Relaxed crystal structures

Ba2SrGe2 (Pnma), relaxed in r2SCAN:
{"group": "Pnma", "cell": {"a": 10.144, "b": 7.159, "c": 9.157}, "sites": [["Ba", "4c", 0.0835, 0.25, 0.0494], ["Ba", "4c", 0.3739, 0.25, 0.8392], ["Sr", "4c", 0.1556, 0.25, 0.4402], ["Ge", "8d", 0.135, 0.5647, 0.7067]]}

Ba2SrGe2 (R-3), relaxed in r2SCAN:
{"group": "R-3", "cell": {"a": 10.175, "c": 18.424}, "sites": [["Sr", "3a", 0, 0, 0], ["Sr", "6c", 0, 0, 0.1979], ["Ba", "18f", 0.3078, 0.3989, 0.0735], ["Ge", "18f", 0.3129, 0.0856, 0.1051]]}

Ba2SrGe2 (C2/c), relaxed in r2SCAN:
{"group": "C2/c", "cell": {"a": 12.349, "b": 7.148, "c": 8.595, "beta": 100.91}, "sites": [["Ba", "8f", 0.3427, 0.1209, 0.3528], ["Sr", "4e", 0, 0.0611, 0.25], ["Ge", "8f", 0.1574, 0.1728, 0.0167]]}

Ba2SrGe2 (R3), relaxed in r2SCAN:
{"group": "R3", "cell": {"a": 10.533, "c": 17.892}, "sites": [["Ba", "3a", 0, 0, 0], ["Ba", "3a", 0, 0, 0.2133], ["Ba", "3a", 0, 0, 0.7919], ["Sr", "9b", 0.283, 0.3795, 0.0761], ["Ba", "9b", 0.6959, 0.6084, 0.9262], ["Ge", "9b", 0.3056, 0.0923, 0.1072], ["Ge", "9b", 0.6916, 0.9221, 0.8942]]}

Ba3Ge2 (R-3), relaxed in r2SCAN:
{"group": "R-3", "cell": {"a": 10.648, "c": 18.245}, "sites": [["Ba", "3a", 0, 0, 0], ["Ba", "6c", 0, 0, 0.2076], ["Ba", "18f", 0.2942, 0.3892, 0.0749], ["Ge", "18f", 0.3076, 0.0881, 0.107]]}

Ba2SrGe2 (P21/c), relaxed in r2SCAN:
{"group": "P2_1/a", "cell": {"a": 8.374, "b": 8.457, "c": 25.344, "beta": 94.69}, "sites": [["Sr", "2a", 0, 0, 0], ["Ge", "4e", 0.3899, 0.1093, 0], ["Ba", "4e", 0.2051, 0.3174, 0.0933], ["Ba", "4e", 0.8409, 0.6826, 0.0932], ["Ge", "4e", 0.0409, -0.0002, 0.1646], ["Ba", "4e", 0.2453, 0.6847, 0.2403], ["Ba", "4e", 0.8752, 0.315, 0.2402], ["Sr", "4e", 0.0858, 0.0046, 0.3373], ["Ge", "4e", 0.4725, 0.892, 0.3322], ["Ge", "4e", 0.6909, 0.109, 0.3314], ["Sr", "4e", 0.782, 0.8247, 0.419], ["Ba", "4e", 0.9348, 0.3227, 0.4322], ["Ge", "4e", 0.1168, 0.9723, 0.4739]]}

Ba2SrGe2 (Pm), relaxed in r2SCAN:
{"group": "Pm", "cell": {"a": 8.587, "b": 5.192, "c": 55.106, "beta": 92.23}, "sites": [["Ge", "1b", 0.261, 0.5, 0.0258], ["Sr", "1b", 0.6668, 0.5, 0.0358], ["Ba", "1a", 0.3539, 0, 0.0629], ["Ge", "1a", 0.7538, 0, 0.0668], ["Ba", "1b", 0.0326, 0.5, 0.0755], ["Ba", "1b", 0.5514, 0.5, 0.1075], ["Ge", "1a", 0.264, 0, 0.12], ["Sr", "1a", 0.8889, 0, 0.1228], ["Sr", "1b", 0.1791, 0.5, 0.1506], ["Ge", "1b", 0.8026, 0.5, 0.1556], ["Ba", "1a", 0.5155, 0, 0.1686], ["Ba", "1a", 0.0233, 0, 0.1943], ["Ge", "1b", 0.3161, 0.5, 0.2069], ["Sr", "1b", 0.697, 0.5, 0.2117], ["Sr", "1a", 0.4139, 0, 0.2393], ["Ge", "1a", 0.7945, 0, 0.2438], ["Ba", "1b", 0.0882, 0.5, 0.2562], ["Ba", "1b", 0.595, 0.5, 0.2828], ["Ge", "1a", 0.3073, 0, 0.2952], ["Sr", "1a", 0.9293, 0, 0.2997], ["Sr", "1b", 0.2254, 0.5, 0.3274], ["Ge", "1b", 0.8475, 0.5, 0.332], ["Ba", "1a", 0.5596, 0, 0.3444], ["Ba", "1a", 0.0662, 0, 0.3709], ["Ge", "1b", 0.3603, 0.5, 0.3833], ["Sr", "1b", 0.7405, 0.5, 0.3879], ["Sr", "1a", 0.4583, 0, 0.4156], ["Ge", "1a", 0.8386, 0, 0.4201], ["Ba", "1b", 0.1325, 0.5, 0.4325], ["Ba", "1b", 0.639, 0.5, 0.4591], ["Ge", "1a", 0.3515, 0, 0.4715], ["Sr", "1a", 0.9732, 0, 0.476], ["Sr", "1b", 0.2701, 0.5, 0.5036], ["Ge", "1b", 0.8916, 0.5, 0.5084], ["Ba", "1a", 0.6051, 0, 0.521], ["Ba", "1a", 0.1101, 0, 0.5467], ["Ge", "1b", 0.4037, 0.5, 0.5597], ["Sr", "1b", 0.7828, 0.5, 0.5647], ["Sr", "1a", 0.5065, 0, 0.5925], ["Ge", "1a", 0.883, 0, 0.5953], ["Ba", "1b", 0.1766, 0.5, 0.6079], ["Ba", "1b", 0.6738, 0.5, 0.6398], ["Ge", "1a", 0.3993, 0, 0.6485], ["Ba", "1a", 0.0014, 0, 0.6524], ["Sr", "1b", 0.3279, 0.5, 0.6795], ["Ge", "1b", 0.927, 0.5, 0.6895], ["Ba", "1a", 0.6743, 0, 0.7138], ["Ba", "1a", 0.1484, 0, 0.7203], ["Ge", "1b", 0.418, 0.5, 0.7358], ["Ge", "1b", 0.9184, 0.5, 0.7364], ["Ge", "1b", 0.6702, 0.5, 0.763], ["Ge", "1b", 0.1777, 0.5, 0.7639], ["Ba", "1a", 0.431, 0, 0.7779], ["Ba", "1a", 0.9249, 0, 0.7789], ["Ba", "1b", 0.6898, 0.5, 0.828], ["Ba", "1b", 0.1924, 0.5, 0.828], ["Ge", "1a", 0.4452, 0, 0.8437], ["Ge", "1a", 0.945, 0, 0.8436], ["Ge", "1a", 0.7028, 0, 0.8717], ["Ge", "1a", 0.2014, 0, 0.8717], ["Ba", "1b", 0.4571, 0.5, 0.8873], ["Ba", "1b", 0.9548, 0.5, 0.8873], ["Ba", "1a", 0.7208, 0, 0.9374], ["Ba", "1a", 0.2139, 0, 0.9364], ["Ge", "1b", 0.4743, 0.5, 0.9514], ["Ge", "1b", 0.9674, 0.5, 0.9523], ["Ge", "1b", 0.7287, 0.5, 0.9795], ["Ge", "1b", 0.2288, 0.5, 0.9789], ["Ba", "1a", 0.4669, 0, 0.995], ["Ba", "1a", 0.9961, 0, 1.0015]]}

Ba2SrGe2 (P4/mbm), relaxed in r2SCAN:
{"group": "P4/mbm", "cell": {"a": 8.357, "c": 5.104}, "sites": [["Ba", "4g", 0.1693, 0.6693, 0], ["Sr", "2b", 0, 0, 0.5], ["Ge", "4h", 0.3925, 0.8925, 0.5]]}

Ba2SrGe2 (Pm), no spin, relaxed in r2SCAN:
{"group": "Pm", "cell": {"a": 8.571, "b": 5.198, "c": 23.769, "beta": 95.04}, "sites": [["Ge", "1b", 0.27, 0.5, 0.0598], ["Sr", "1b", 0.6801, 0.5, 0.0813], ["Ba", "1a", 0.3781, 0, 0.1448], ["Ge", "1a", 0.7788, 0, 0.1531], ["Ba", "1b", 0.0599, 0.5, 0.1741], ["Ba", "1b", 0.5877, 0.5, 0.2482], ["Ge", "1a", 0.3057, 0, 0.2777], ["Sr", "1a", 0.9305, 0, 0.2836], ["Sr", "1b", 0.2303, 0.5, 0.3485], ["Ge", "1b", 0.8546, 0.5, 0.3601], ["Ba", "1a", 0.5739, 0, 0.391], ["Ba", "1a", 0.0879, 0, 0.4491], ["Ge", "1b", 0.384, 0.5, 0.4798], ["Sr", "1b", 0.7657, 0.5, 0.4917], ["Sr", "1a", 0.4972, 0, 0.5562], ["Ge", "1a", 0.8751, 0, 0.5629], ["Ba", "1b", 0.1729, 0.5, 0.5919], ["Ba", "1b", 0.6801, 0.5, 0.666], ["Ge", "1a", 0.4081, 0, 0.686], ["Ba", "1a", 0.011, 0, 0.6963], ["Sr", "1b", 0.3491, 0.5, 0.7583], ["Ge", "1b", 0.9554, 0.5, 0.7827], ["Ba", "1a", 0.7096, 0, 0.8407], ["Ba", "1a", 0.1822, 0, 0.8539], ["Ge", "1b", 0.4647, 0.5, 0.8878], ["Ge", "1b", 0.9566, 0.5, 0.8921], ["Ge", "1b", 0.7208, 0.5, 0.9504], ["Ge", "1b", 0.2306, 0.5, 0.9518], ["Ba", "1a", 0.4729, 0, 0.9853], ["Ba", "1a", 0.9977, 0, 0.0027]]}

Ba2SrGe2 (Pnma), relaxed in r2SCAN:
{"group": "Pnma", "cell": {"a": 10.498, "b": 7.151, "c": 8.98}, "sites": [["Ba", "4c", 0.0939, 0.25, 0.0468], ["Sr", "4c", 0.3827, 0.25, 0.8475], ["Ba", "4c", 0.1606, 0.25, 0.4488], ["Ge", "8d", 0.1267, 0.5648, 0.7108]]}

Ba2SrGe2 (Pnma), relaxed in r2SCAN:
{"group": "Pnma", "cell": {"a": 21.438, "b": 5.127, "c": 12.873}, "sites": [["Ba", "4c", 0.0454, 0.25, 0.2361], ["Ba", "4c", 0.232, 0.25, 0.0025], ["Ba", "4c", 0.3467, 0.25, 0.2756], ["Ba", "4c", 0.4175, 0.25, 0.9965], ["Sr", "4c", 0.0481, 0.25, 0.9289], ["Sr", "4c", 0.308, 0.25, 0.7265], ["Ge", "4c", 0.0618, 0.25, 0.6763], ["Ge", "4c", 0.1748, 0.25, 0.5962], ["Ge", "4c", 0.1785, 0.25, 0.3851], ["Ge", "4c", 0.3989, 0.25, 0.5396]]}

Ba2CaGe2 (Pnma), relaxed in r2SCAN:
{"group": "Pnma", "cell": {"a": 21.111, "b": 5.072, "c": 12.448}, "sites": [["Ba", "4c", 0.0436, 0.25, 0.2307], ["Ba", "4c", 0.2275, 0.25, 0.0001], ["Ba", "4c", 0.3444, 0.25, 0.276], ["Ba", "4c", 0.4162, 0.25, 0.9909], ["Ca", "4c", 0.0473, 0.25, 0.93], ["Ca", "4c", 0.3099, 0.25, 0.7228], ["Ge", "4c", 0.0638, 0.25, 0.678], ["Ge", "4c", 0.1787, 0.25, 0.593], ["Ge", "4c", 0.182, 0.25, 0.3748], ["Ge", "4c", 0.4036, 0.25, 0.5403]]}
